Relaxed structures from a DFT study of an adatom of W on the Se face on free-standing monolayer WSSe (Janus 2H)

They can include metastable forms and reference structures, such as a clean host or a free molecule. Learned potentials proposed many of the starting structures, and made any amorphous part.

A slab (S81Se81W82, charge +1, net moment 5 μB), relaxed in r2SCAN+rVV10:
244
Lattice="29.1016 0 0 -14.5508 25.2028 0 0 0 19" pbc="T T F"
W -14.335 25.079 6.95
Se 0.008 1.917 8.759
Se 3.257 1.896 8.775
Se 6.485 1.876 8.799
Se 9.71 1.871 8.811
Se 12.938 1.868 8.816
Se 16.166 1.867 8.816
Se 19.394 1.868 8.81
Se 22.621 1.87 8.799
Se 25.85 1.877 8.78
Se -1.624 4.685 8.793
Se 1.627 4.687 8.796
Se 4.864 4.683 8.804
Se 8.094 4.675 8.811
Se 11.323 4.67 8.816
Se 14.552 4.668 8.817
Se 17.781 4.669 8.815
Se 21.011 4.671 8.808
Se 24.242 4.677 8.799
Se -3.237 7.476 8.807
Se 0.001 7.475 8.808
Se 3.239 7.478 8.811
Se 6.474 7.475 8.815
Se 9.705 7.471 8.818
Se 12.936 7.468 8.819
Se 16.167 7.468 8.818
Se 19.398 7.469 8.815
Se 22.63 7.473 8.81
Se -4.851 10.271 8.815
Se -1.617 10.272 8.815
Se 1.618 10.272 8.817
Se 4.853 10.272 8.819
Se 8.086 10.27 8.82
Se 11.318 10.267 8.82
Se 14.551 10.266 8.819
Se 17.784 10.266 8.817
Se 21.017 10.269 8.816
Se -6.467 13.067 8.816
Se -3.233 13.069 8.818
Se 0.001 13.07 8.82
Se 3.234 13.069 8.821
Se 6.467 13.068 8.821
Se 9.7 13.065 8.82
Se 12.933 13.062 8.818
Se 16.168 13.062 8.816
Se 19.402 13.064 8.816
Se -8.082 15.863 8.813
Se -4.849 15.867 8.816
Se -1.616 15.869 8.819
Se 1.617 15.868 8.821
Se 4.849 15.867 8.821
Se 8.081 15.864 8.819
Se 11.314 15.859 8.815
Se 14.549 15.856 8.811
Se 17.786 15.858 8.811
Se 12.927 18.649 8.804
Se 16.169 18.648 8.799
Se -9.695 18.656 8.803
Se -6.464 18.666 8.81
Se -3.232 18.668 8.816
Se 0 18.668 8.819
Se 3.232 18.667 8.82
Se 6.464 18.665 8.817
Se 9.694 18.659 8.811
Se -11.309 21.444 8.787
Se 11.305 21.45 8.796
Se 14.538 21.434 8.775
Se -8.079 21.466 8.8
Se -4.846 21.468 8.81
Se -1.615 21.469 8.816
Se 1.616 21.468 8.818
Se 4.847 21.467 8.815
Se 8.078 21.464 8.808
Se -12.891 24.244 8.797
Se 12.895 24.237 8.759
Se -9.675 24.275 8.787
Se -6.454 24.271 8.803
Se -3.228 24.27 8.813
Se 0.001 24.269 8.816
Se 3.23 24.269 8.815
Se 6.458 24.268 8.807
Se 9.682 24.267 8.793
W 3.253 0.035 10.474
W 6.475 0.005 10.495
W 9.704 0.003 10.508
W 12.936 0.001 10.514
W 16.168 0.001 10.514
W 19.4 0.002 10.509
W 22.631 0.003 10.498
W 25.859 0.009 10.479
W 29.095 0.004 10.463
W 1.635 2.804 10.482
W 4.86 2.807 10.493
W 8.091 2.805 10.506
W 11.321 2.802 10.513
W 14.552 2.801 10.515
W 17.784 2.801 10.512
W 21.015 2.803 10.505
W 24.245 2.804 10.491
W 27.472 2.804 10.479
W 0 5.598 10.496
W 3.24 5.605 10.502
W 6.475 5.605 10.509
W 9.705 5.603 10.514
W 12.937 5.602 10.516
W 16.168 5.601 10.515
W 19.399 5.602 10.511
W 22.631 5.602 10.505
W 25.864 5.603 10.498
W -4.852 8.401 10.509
W -1.618 8.4 10.508
W 1.618 8.4 10.51
W 4.854 8.403 10.514
W 8.088 8.402 10.517
W 11.32 8.401 10.518
W 14.552 8.4 10.517
W 17.784 8.4 10.515
W 21.016 8.401 10.512
W -6.468 11.201 10.514
W -3.234 11.201 10.514
W 0 11.2 10.515
W 3.234 11.201 10.517
W 6.469 11.201 10.519
W 9.702 11.2 10.519
W 12.935 11.199 10.518
W 16.168 11.199 10.516
W 19.401 11.2 10.515
W -8.084 13.999 10.514
W -4.851 14.001 10.515
W -1.618 14.001 10.517
W 1.617 14.001 10.519
W 4.851 14.001 10.52
W 8.085 14 10.519
W 11.318 13.997 10.517
W 14.551 13.996 10.514
W 17.784 13.997 10.513
W -6.469 16.802 10.512
W -3.235 16.802 10.516
W -0.001 16.802 10.518
W 3.234 16.802 10.519
W 6.468 16.801 10.517
W 9.701 16.798 10.514
W 12.934 16.793 10.509
W 16.167 16.794 10.506
W 19.4 16.798 10.508
W -8.087 19.602 10.502
W -4.853 19.604 10.51
W -1.618 19.603 10.516
W 1.617 19.603 10.517
W 4.851 19.603 10.515
W 8.085 19.601 10.51
W 11.317 19.594 10.502
W 14.55 19.591 10.493
W 17.784 19.592 10.495
W -9.709 22.407 10.485
W -6.468 22.406 10.502
W -3.234 22.404 10.512
W 0 22.404 10.515
W 3.234 22.403 10.514
W 6.467 22.404 10.508
W 9.703 22.404 10.496
W 12.94 22.385 10.482
W 16.147 22.368 10.474
S -0.001 1.859 11.992
S 3.24 1.871 12.022
S 6.469 1.869 12.029
S 9.702 1.868 12.04
S 12.936 1.868 12.045
S 16.169 1.868 12.045
S 19.403 1.868 12.039
S 22.636 1.869 12.028
S 25.867 1.867 12.015
S -1.62 4.658 12.021
S 1.62 4.66 12.023
S 4.854 4.667 12.032
S 8.087 4.668 12.041
S 11.32 4.668 12.045
S 14.553 4.667 12.046
S 17.786 4.667 12.044
S 21.018 4.667 12.038
S 24.25 4.665 12.028
S -3.235 7.463 12.036
S -0.001 7.459 12.034
S 3.235 7.465 12.039
S 6.47 7.467 12.044
S 9.703 7.467 12.047
S 12.936 7.467 12.048
S 16.169 7.467 12.047
S 19.402 7.466 12.044
S 22.634 7.465 12.039
S -4.851 10.265 12.043
S -1.618 10.263 12.043
S 1.616 10.264 12.044
S 4.851 10.266 12.047
S 8.086 10.267 12.049
S 11.319 10.267 12.049
S 14.552 10.266 12.048
S 17.785 10.266 12.046
S 21.018 10.266 12.044
S -6.468 13.067 12.045
S -3.235 13.067 12.046
S -0.001 13.066 12.047
S 3.233 13.067 12.049
S 6.468 13.068 12.05
S 9.702 13.067 12.049
S 12.936 13.066 12.047
S 16.169 13.066 12.045
S 19.401 13.066 12.045
S -8.086 15.868 12.041
S -4.853 15.87 12.044
S -1.619 15.869 12.047
S 1.616 15.869 12.049
S 4.851 15.869 12.049
S 8.085 15.868 12.047
S 11.319 15.866 12.044
S 14.552 15.865 12.041
S 17.784 15.866 12.04
S -9.704 18.669 12.033
S -6.473 18.673 12.038
S -3.238 18.671 12.044
S -0.002 18.67 12.047
S 3.235 18.671 12.047
S 6.47 18.671 12.044
S 9.704 18.669 12.039
S 12.937 18.665 12.032
S 16.167 18.666 12.029
S -11.329 21.469 12.013
S -8.097 21.476 12.023
S -4.857 21.472 12.038
S -1.619 21.471 12.044
S 1.617 21.471 12.046
S 4.854 21.472 12.043
S 8.091 21.474 12.034
S 11.325 21.47 12.023
S 14.55 21.461 12.022
S -12.936 24.271 11.979
S -9.706 24.28 12.013
S -6.469 24.272 12.033
S -3.235 24.271 12.041
S 0 24.271 12.045
S 3.235 24.271 12.043
S 6.47 24.273 12.036
S 9.707 24.277 12.021
S 12.94 24.274 11.992

A slab (S36Se36W37, net moment 6 μB), relaxed in rev-vdW-DF2:
109
Lattice="19.4273 0 0 -9.7137 16.8245 0 0 0 19" pbc="T T F"
W 0 -0.001 7.006
Se 0 1.974 8.624
Se -8.004 15.837 8.624
Se 8.003 15.837 8.624
Se 3.259 1.88 8.695
Se 6.487 1.872 8.727
Se 9.714 1.87 8.736
Se 12.941 1.873 8.727
Se 16.168 1.882 8.694
Se -1.631 4.698 8.711
Se 1.63 4.697 8.711
Se 4.865 4.68 8.727
Se 8.097 4.674 8.737
Se 11.33 4.675 8.736
Se 14.562 4.682 8.727
Se -3.241 7.485 8.732
Se -0.001 7.484 8.73
Se 3.239 7.483 8.732
Se 6.476 7.476 8.736
Se 9.713 7.474 8.737
Se 12.95 7.478 8.736
Se -4.853 10.277 8.732
Se -1.618 10.283 8.736
Se 1.617 10.282 8.735
Se 4.851 10.276 8.732
Se 8.091 10.27 8.727
Se 11.335 10.271 8.727
Se -6.461 13.064 8.712
Se -3.232 13.083 8.731
Se 0 13.084 8.736
Se 3.232 13.083 8.73
Se 6.46 13.063 8.712
Se 9.713 13.061 8.695
Se -4.83 15.888 8.712
Se -1.611 15.888 8.732
Se 1.613 15.889 8.732
Se 4.83 15.888 8.712
W 0 -0.001 10.329
W 3.251 0.011 10.41
W 6.481 0.001 10.442
W 12.947 0.002 10.442
W 16.176 0.012 10.41
W 1.635 2.809 10.41
W 4.861 2.805 10.435
W 14.567 2.807 10.435
W 17.792 2.81 10.41
W -3.242 5.612 10.442
W 0 5.604 10.432
W 3.241 5.611 10.442
W -1.62 8.412 10.449
W 1.619 8.412 10.449
W -3.238 11.216 10.449
W 3.237 11.216 10.449
W 6.474 11.211 10.442
W 9.713 11.212 10.435
W 12.952 11.212 10.442
W -4.86 14.022 10.433
W -1.619 14.021 10.449
W 1.619 14.021 10.449
W 4.86 14.023 10.433
W 8.098 14.003 10.41
W 11.329 14.003 10.411
W 9.714 0 10.451
W 8.096 2.804 10.45
W 11.331 2.805 10.45
W 6.477 5.608 10.45
W 9.713 5.608 10.453
W 12.95 5.609 10.45
W -4.858 8.412 10.451
W 4.857 8.411 10.451
W 8.094 8.41 10.45
W 11.332 8.411 10.45
W 0 11.216 10.452
S 0 1.838 11.902
S -8.122 15.905 11.902
S 8.121 15.905 11.902
S 3.233 1.866 11.963
S 6.471 1.869 11.985
S 9.714 1.869 11.993
S 12.957 1.87 11.985
S 16.195 1.867 11.963
S -1.619 4.66 11.971
S 1.619 4.659 11.971
S 4.855 4.668 11.984
S 8.094 4.672 11.994
S 11.333 4.673 11.994
S 14.573 4.67 11.985
S -3.238 7.475 11.99
S 0 7.468 11.984
S 3.237 7.474 11.99
S 6.475 7.477 11.993
S 9.713 7.478 11.994
S 12.951 7.478 11.993
S -4.859 10.284 11.99
S -1.62 10.281 11.992
S 1.619 10.281 11.992
S 4.858 10.283 11.99
S 8.096 10.285 11.985
S 11.329 10.286 11.985
S -6.488 13.092 11.972
S -3.246 13.091 11.985
S 0 13.087 11.992
S 3.246 13.091 11.984
S 6.487 13.092 11.971
S 9.713 13.091 11.963
S -4.869 15.896 11.971
S -1.621 15.89 11.991
S 1.622 15.891 11.99
S 4.869 15.897 11.971

A slab (S81Se81W82, net moment 6 μB), relaxed in r2SCAN+rVV10:
244
Lattice="29.1016 0 0 -14.5508 25.2028 0 0 0 19" pbc="T T F"
W 29.1 -0.002 6.978
Se 0.001 1.942 8.714
Se -12.869 24.232 8.715
Se 12.868 24.231 8.713
Se 3.252 1.876 8.766
Se 6.476 1.869 8.788
Se 9.7 1.867 8.793
Se 12.934 1.867 8.793
Se 16.168 1.867 8.793
Se 19.402 1.867 8.793
Se 22.627 1.869 8.788
Se 25.852 1.876 8.765
Se -1.626 4.685 8.776
Se 1.626 4.685 8.776
Se 4.857 4.672 8.788
Se 8.085 4.668 8.794
Se 11.317 4.667 8.793
Se 14.551 4.667 8.793
Se 17.784 4.667 8.793
Se 21.017 4.668 8.794
Se 24.245 4.673 8.788
Se -3.236 7.471 8.792
Se -0.001 7.471 8.79
Se 3.235 7.47 8.792
Se 6.467 7.468 8.793
Se 9.701 7.468 8.793
Se 12.934 7.468 8.793
Se 16.168 7.468 8.793
Se 19.401 7.468 8.793
Se 22.635 7.468 8.793
Se -4.85 10.268 8.793
Se -1.617 10.268 8.793
Se 1.617 10.268 8.793
Se 4.85 10.268 8.793
Se 8.084 10.268 8.793
Se 11.317 10.268 8.793
Se 14.551 10.268 8.793
Se 17.784 10.268 8.793
Se 21.018 10.268 8.793
Se -6.467 13.068 8.793
Se -3.233 13.068 8.793
Se 0 13.068 8.793
Se 3.234 13.068 8.793
Se 6.467 13.068 8.793
Se 9.701 13.068 8.793
Se 12.934 13.068 8.793
Se 16.168 13.068 8.793
Se 19.401 13.068 8.793
Se -8.084 15.868 8.793
Se -4.85 15.868 8.793
Se -1.617 15.868 8.793
Se 1.617 15.868 8.793
Se 4.85 15.868 8.793
Se 8.084 15.868 8.793
Se 11.317 15.868 8.793
Se 14.551 15.867 8.794
Se 17.784 15.868 8.793
Se -9.699 18.666 8.792
Se -6.467 18.669 8.793
Se -3.233 18.669 8.793
Se 0 18.669 8.793
Se 3.233 18.669 8.793
Se 6.466 18.669 8.793
Se 9.697 18.665 8.792
Se 12.931 18.661 8.788
Se 16.168 18.661 8.788
Se -11.307 21.453 8.777
Se -8.08 21.467 8.791
Se -4.85 21.469 8.793
Se -1.617 21.469 8.793
Se 1.617 21.469 8.793
Se 4.85 21.469 8.793
Se 8.08 21.467 8.791
Se 11.305 21.452 8.777
Se 14.55 21.45 8.766
Se -9.68 24.268 8.777
Se -6.463 24.269 8.792
Se -3.234 24.269 8.793
Se 0 24.269 8.793
Se 3.233 24.269 8.793
Se 6.463 24.269 8.792
Se 9.681 24.268 8.777
W 0 -0.001 10.406
W 3.245 0.008 10.463
W 6.471 0.001 10.486
W 9.7 0 10.491
W 12.934 0 10.491
W 16.168 0 10.491
W 19.401 0 10.491
W 22.631 0.001 10.486
W 25.857 0.008 10.464
W 1.63 2.806 10.463
W 4.856 2.802 10.481
W 8.085 2.801 10.491
W 11.317 2.8 10.491
W 14.551 2.8 10.491
W 17.784 2.8 10.491
W 21.018 2.801 10.491
W 24.248 2.803 10.481
W 27.473 2.806 10.463
W -3.237 5.603 10.485
W 0 5.598 10.479
W 3.237 5.602 10.485
W 6.468 5.601 10.491
W 9.7 5.601 10.491
W 12.934 5.601 10.491
W 16.168 5.601 10.491
W 19.401 5.601 10.491
W 22.634 5.601 10.491
W -4.85 8.401 10.491
W -1.617 8.401 10.491
W 1.617 8.4 10.491
W 4.85 8.401 10.491
W 8.084 8.401 10.491
W 11.317 8.401 10.491
W 14.551 8.401 10.491
W 17.784 8.401 10.491
W 21.018 8.401 10.491
W -6.467 11.201 10.491
W -3.234 11.201 10.491
W 0 11.201 10.491
W 3.233 11.201 10.491
W 6.467 11.201 10.491
W 9.7 11.201 10.491
W 12.934 11.201 10.491
W 16.168 11.201 10.491
W 19.401 11.201 10.491
W -8.084 14.002 10.491
W -4.85 14.002 10.491
W -1.617 14.002 10.491
W 1.617 14.002 10.491
W 4.85 14.002 10.491
W 8.084 14.002 10.491
W 11.317 14.002 10.491
W 14.551 14.002 10.491
W 17.784 14.002 10.491
W -9.701 16.802 10.491
W -6.467 16.802 10.491
W -3.233 16.802 10.491
W 0 16.802 10.491
W 3.233 16.802 10.491
W 6.467 16.802 10.491
W 9.701 16.801 10.491
W 12.934 16.801 10.491
W 16.167 16.801 10.491
W -11.317 19.599 10.486
W -8.085 19.602 10.491
W -4.85 19.602 10.491
W -1.617 19.602 10.491
W 1.617 19.602 10.491
W 4.85 19.602 10.491
W 8.083 19.602 10.491
W 11.315 19.598 10.486
W 14.549 19.598 10.481
W -9.703 22.403 10.48
W -6.467 22.403 10.491
W -3.233 22.403 10.491
W 0 22.403 10.491
W 3.234 22.403 10.491
W 6.467 22.403 10.491
W 9.702 22.404 10.48
W 12.935 22.389 10.464
W 16.165 22.389 10.464
S 0.001 1.846 11.956
S 3.231 1.865 12.001
S 6.466 1.867 12.017
S 9.7 1.867 12.02
S 12.934 1.867 12.02
S 16.168 1.867 12.02
S 19.402 1.867 12.021
S 22.638 1.867 12.017
S 25.872 1.865 12.001
S -1.617 4.658 12.007
S 1.618 4.658 12.007
S 4.85 4.664 12.017
S 8.084 4.667 12.022
S 11.317 4.667 12.02
S 14.551 4.667 12.02
S 17.784 4.667 12.02
S 21.018 4.667 12.022
S 24.252 4.665 12.017
S -3.234 7.466 12.02
S 0 7.461 12.016
S 3.233 7.465 12.02
S 6.467 7.468 12.02
S 9.701 7.468 12.02
S 12.934 7.468 12.02
S 16.168 7.468 12.02
S 19.401 7.468 12.02
S 22.635 7.468 12.02
S -4.85 10.268 12.02
S -1.617 10.268 12.02
S 1.617 10.268 12.02
S 4.85 10.268 12.02
S 8.084 10.268 12.02
S 11.317 10.268 12.02
S 14.551 10.268 12.02
S 17.784 10.268 12.02
S 21.018 10.268 12.02
S -6.467 13.068 12.02
S -3.233 13.068 12.02
S 0 13.068 12.02
S 3.234 13.068 12.02
S 6.467 13.068 12.02
S 9.701 13.068 12.02
S 12.934 13.068 12.02
S 16.168 13.068 12.02
S 19.401 13.068 12.02
S -8.084 15.868 12.02
S -4.85 15.868 12.02
S -1.617 15.868 12.02
S 1.617 15.868 12.02
S 4.85 15.868 12.02
S 8.084 15.868 12.02
S 11.317 15.868 12.021
S 14.551 15.869 12.022
S 17.784 15.868 12.021
S -9.702 18.67 12.02
S -6.468 18.668 12.021
S -3.233 18.669 12.02
S 0 18.669 12.02
S 3.233 18.669 12.02
S 6.467 18.668 12.021
S 9.701 18.669 12.02
S 12.934 18.671 12.017
S 16.165 18.671 12.017
S -11.326 21.473 12.008
S -8.09 21.472 12.017
S -4.85 21.469 12.02
S -1.617 21.469 12.02
S 1.617 21.469 12.02
S 4.85 21.469 12.021
S 8.089 21.472 12.017
S 11.324 21.473 12.008
S 14.55 21.473 12.002
S -12.952 24.28 11.956
S -9.708 24.274 12.008
S -6.468 24.27 12.021
S -3.234 24.269 12.02
S 0 24.269 12.02
S 3.233 24.269 12.02
S 6.469 24.27 12.021
S 9.708 24.274 12.008
S 12.952 24.28 11.956

A slab (S36Se36W37, charge -1, net moment 5 μB), relaxed in rev-vdW-DF2:
109
Lattice="19.4273 0 0 -9.7137 16.8245 0 0 0 19" pbc="T T F"
W 8.12 14.003 7.084
Se 6.36 13.042 8.444
Se 8.077 16.007 8.444
Se 9.864 13.002 8.484
Se 0.007 1.89 8.614
Se 3.244 1.875 8.634
Se 16.168 1.869 8.645
Se -1.624 4.675 8.644
Se 1.618 4.68 8.639
Se 4.857 4.673 8.644
Se -0.003 7.479 8.645
Se 3.231 7.475 8.639
Se 6.473 7.47 8.633
Se 9.72 7.467 8.639
Se -4.845 10.275 8.647
Se 1.615 10.286 8.644
Se 4.84 10.265 8.613
Se 8.097 10.268 8.587
Se 11.358 10.25 8.622
Se -6.436 13.081 8.623
Se 3.226 13.104 8.646
Se -8.081 15.895 8.588
Se -4.845 15.89 8.64
Se 4.838 15.9 8.606
Se 6.48 1.87 8.652
Se 9.714 1.869 8.659
Se 12.945 1.875 8.655
Se 8.097 4.67 8.651
Se 11.334 4.67 8.657
Se 14.57 4.673 8.654
Se -3.236 7.476 8.652
Se 12.961 7.467 8.651
Se -1.616 10.281 8.653
Se -3.224 13.083 8.652
Se 0 13.087 8.655
Se -1.616 15.89 8.658
Se 1.611 15.892 8.656
W 8.103 14.015 10.207
W 3.235 -0.002 10.338
W 1.618 2.805 10.346
W 17.81 2.795 10.345
W 4.855 8.412 10.346
W 8.095 8.416 10.337
W -6.474 11.216 10.345
W 3.246 11.219 10.345
W 6.485 11.211 10.299
W 9.713 11.196 10.311
W -8.076 14.033 10.314
W -9.702 16.818 10.301
W 6.475 0.001 10.366
W 9.711 0.002 10.375
W 12.95 0.001 10.361
W 4.856 2.805 10.359
W 8.093 2.805 10.37
W 11.329 2.805 10.375
W 14.567 2.809 10.37
W -3.238 5.607 10.367
W -0.001 5.609 10.358
W 3.236 5.609 10.357
W 6.474 5.609 10.358
W 9.713 5.609 10.365
W 12.954 5.607 10.371
W -4.854 8.41 10.367
W -1.617 8.411 10.366
W 1.618 8.413 10.358
W 11.337 8.405 10.357
W -3.235 11.215 10.367
W 0.001 11.217 10.367
W -4.848 14.02 10.358
W -1.616 14.019 10.373
W 1.613 14.021 10.371
W 4.85 14.071 10.353
W 6.429 16.803 10.352
S 6.522 13.109 11.792
S 9.683 13.103 11.791
S 8.098 15.837 11.792
S -0.002 1.844 11.871
S 3.229 1.862 11.889
S 6.469 1.871 11.906
S 9.71 1.872 11.916
S 12.952 1.868 11.911
S 16.196 1.854 11.892
S -1.615 4.66 11.896
S 1.617 4.668 11.895
S 4.854 4.676 11.899
S 8.09 4.679 11.906
S 11.33 4.678 11.912
S 14.574 4.674 11.914
S -3.235 7.476 11.909
S 0.004 7.475 11.903
S 3.242 7.482 11.895
S 6.478 7.489 11.888
S 9.706 7.488 11.894
S 12.951 7.48 11.908
S -4.864 10.285 11.901
S -1.617 10.279 11.909
S 1.632 10.284 11.897
S 4.878 10.296 11.871
S 8.091 10.298 11.859
S 11.32 10.29 11.881
S -6.489 13.091 11.882
S -3.24 13.085 11.909
S 0.001 13.082 11.915
S 3.254 13.087 11.893
S -8.109 15.886 11.862
S -4.87 15.892 11.895
S -1.624 15.89 11.913
S 1.621 15.891 11.911
S 4.848 15.895 11.914

A slab (S81Se81W82, charge -1, net moment 5 μB), relaxed in r2SCAN+rVV10:
244
Lattice="29.1016 0 0 -14.5508 25.2028 0 0 0 19" pbc="T T F"
W 12.961 22.386 7.082
Se 11.208 21.404 8.45
Se 14.684 21.394 8.531
Se 12.938 24.394 8.451
Se 0.007 1.897 8.634
Se 9.677 18.647 8.633
Se 12.937 18.649 8.608
Se 16.194 18.637 8.642
Se -11.276 21.463 8.643
Se -12.914 24.277 8.609
Se 9.678 24.282 8.626
Se 3.242 1.875 8.657
Se 6.473 1.869 8.676
Se 9.703 1.867 8.686
Se 12.935 1.867 8.69
Se 16.166 1.867 8.69
Se 19.397 1.869 8.687
Se 22.625 1.875 8.678
Se 25.846 1.863 8.671
Se -1.625 4.672 8.668
Se 1.617 4.678 8.667
Se 4.852 4.671 8.676
Se 8.085 4.668 8.684
Se 11.318 4.667 8.689
Se 14.551 4.667 8.69
Se 17.783 4.668 8.69
Se 21.015 4.67 8.688
Se 24.247 4.67 8.68
Se -3.236 7.47 8.683
Se -0.003 7.471 8.678
Se 3.233 7.471 8.68
Se 6.467 7.469 8.683
Se 9.7 7.468 8.686
Se 12.934 7.467 8.688
Se 16.168 7.467 8.69
Se 19.401 7.468 8.69
Se 22.634 7.468 8.688
Se -4.85 10.268 8.689
Se -1.618 10.269 8.686
Se 1.615 10.269 8.684
Se 4.849 10.269 8.683
Se 8.082 10.267 8.683
Se 11.317 10.266 8.683
Se 14.552 10.265 8.686
Se 17.787 10.266 8.689
Se 21.02 10.267 8.69
Se -6.464 13.066 8.689
Se -3.233 13.068 8.689
Se -0.001 13.069 8.687
Se 3.231 13.069 8.684
Se 6.463 13.067 8.68
Se 9.698 13.064 8.675
Se 12.936 13.062 8.675
Se 16.172 13.062 8.681
Se 19.406 13.064 8.686
Se -8.076 15.864 8.684
Se -4.847 15.866 8.689
Se -1.616 15.868 8.689
Se 1.615 15.869 8.686
Se 4.845 15.869 8.678
Se 8.074 15.863 8.667
Se 11.314 15.857 8.656
Se 14.558 15.855 8.66
Se 17.796 15.856 8.674
Se -9.686 18.66 8.671
Se -6.459 18.665 8.684
Se -3.231 18.667 8.689
Se 0 18.668 8.689
Se 3.23 18.67 8.683
Se 6.459 18.673 8.668
Se -8.067 21.465 8.675
Se -4.844 21.467 8.687
Se -1.615 21.468 8.69
Se 1.615 21.469 8.689
Se 4.845 21.471 8.68
Se 8.075 21.49 8.672
Se -9.685 24.27 8.661
Se -6.46 24.268 8.681
Se -3.231 24.268 8.689
Se -0.001 24.269 8.69
Se 3.229 24.27 8.688
Se 6.455 24.273 8.678
W 12.941 22.398 10.2
W 0.01 0.001 10.297
W 3.234 -0.001 10.343
W 27.486 2.794 10.35
W 12.935 16.802 10.342
W -11.314 19.6 10.349
W 8.089 19.605 10.35
W 11.321 19.593 10.296
W 14.552 19.578 10.314
W -12.912 22.414 10.315
W 6.469 0 10.371
W 9.701 -0.001 10.384
W 12.934 0 10.387
W 16.165 0 10.387
W 19.396 0.003 10.384
W 22.629 0.003 10.365
W 1.618 2.802 10.353
W 4.85 2.801 10.368
W 8.084 2.8 10.38
W 11.317 2.8 10.386
W 14.55 2.801 10.388
W 17.782 2.801 10.387
W 21.013 2.803 10.383
W 24.246 2.806 10.376
W -3.235 5.6 10.376
W -0.003 5.6 10.368
W 3.232 5.601 10.372
W 6.466 5.601 10.379
W 9.699 5.601 10.384
W 12.933 5.601 10.387
W 16.167 5.601 10.388
W 19.4 5.603 10.387
W 22.635 5.602 10.384
W -4.85 8.402 10.385
W -1.617 8.401 10.38
W 1.615 8.401 10.378
W 4.849 8.402 10.38
W 8.082 8.402 10.382
W 11.316 8.402 10.384
W 14.55 8.402 10.386
W 17.785 8.402 10.387
W 21.019 8.401 10.387
W -6.465 11.201 10.387
W -3.233 11.201 10.386
W 0 11.201 10.383
W 3.232 11.202 10.381
W 6.465 11.202 10.38
W 9.699 11.202 10.378
W 12.934 11.202 10.379
W 16.168 11.201 10.383
W 19.403 11.2 10.386
W -8.081 14 10.385
W -4.848 14.001 10.387
W -1.616 14.001 10.386
W 1.616 14.002 10.383
W 4.849 14.003 10.378
W 8.082 14.003 10.372
W 11.317 14.002 10.367
W 14.552 14 10.37
W 17.788 13.999 10.379
W -9.697 16.799 10.375
W -6.464 16.8 10.384
W -3.232 16.801 10.387
W 0 16.801 10.386
W 3.233 16.802 10.38
W 6.466 16.805 10.368
W 9.699 16.8 10.352
W 16.173 16.794 10.36
W -8.079 19.6 10.375
W -4.848 19.6 10.385
W -1.616 19.601 10.387
W 1.616 19.601 10.385
W 4.849 19.604 10.376
W -9.69 22.402 10.361
W -6.463 22.401 10.38
W -3.232 22.401 10.387
W 0 22.402 10.387
W 3.232 22.402 10.385
W 6.458 22.404 10.377
W 9.696 22.459 10.361
W 11.266 25.177 10.361
S 12.928 18.685 11.848
S 11.364 21.491 11.779
S 14.519 21.488 11.778
S 12.938 24.217 11.779
S -12.951 24.266 11.85
S -0.003 1.841 11.863
S 25.873 1.849 11.884
S 3.225 1.858 11.884
S 6.461 1.865 11.903
S 9.697 1.867 11.913
S 12.932 1.867 11.917
S 16.166 1.867 11.917
S 19.4 1.867 11.916
S 22.635 1.865 11.905
S -1.615 4.652 11.893
S 1.612 4.658 11.894
S 4.845 4.663 11.903
S 8.08 4.667 11.911
S 11.315 4.668 11.915
S 14.549 4.668 11.917
S 17.784 4.668 11.917
S 21.019 4.668 11.915
S 24.255 4.666 11.911
S -3.231 7.464 11.91
S -0.001 7.461 11.906
S 3.231 7.464 11.907
S 6.464 7.467 11.91
S 9.698 7.469 11.913
S 12.932 7.469 11.915
S 16.167 7.469 11.917
S 19.401 7.469 11.917
S 22.636 7.467 11.916
S -4.848 10.267 11.916
S -1.615 10.265 11.913
S 1.617 10.266 11.911
S 4.849 10.268 11.91
S 8.083 10.271 11.91
S 11.316 10.272 11.91
S 14.549 10.271 11.912
S 17.784 10.27 11.916
S 21.019 10.268 11.917
S -6.466 13.068 11.917
S -3.232 13.067 11.916
S 0.002 13.067 11.914
S 3.235 13.069 11.911
S 6.468 13.072 11.906
S 9.702 13.075 11.902
S 12.933 13.074 11.902
S 16.165 13.072 11.908
S 19.402 13.069 11.914
S -8.084 15.87 11.912
S -4.849 15.868 11.916
S -1.615 15.867 11.917
S 1.619 15.868 11.913
S 4.855 15.872 11.906
S 8.089 15.877 11.894
S 11.321 15.88 11.883
S 14.545 15.878 11.887
S 17.783 15.871 11.903
S -9.708 18.673 11.896
S -6.468 18.669 11.912
S -3.233 18.667 11.917
S 0.002 18.667 11.916
S 3.238 18.668 11.911
S 6.481 18.675 11.894
S 9.721 18.684 11.863
S 16.156 18.676 11.873
S -11.329 21.475 11.874
S -8.086 21.469 11.904
S -4.85 21.468 11.914
S -1.616 21.468 11.917
S 1.618 21.467 11.916
S 4.852 21.466 11.912
S 8.101 21.473 11.885
S -9.712 24.27 11.889
S -6.471 24.269 11.908
S -3.235 24.269 11.916
S -0.001 24.268 11.918
S 3.233 24.268 11.915
S 6.468 24.27 11.906
S 9.688 24.276 11.906
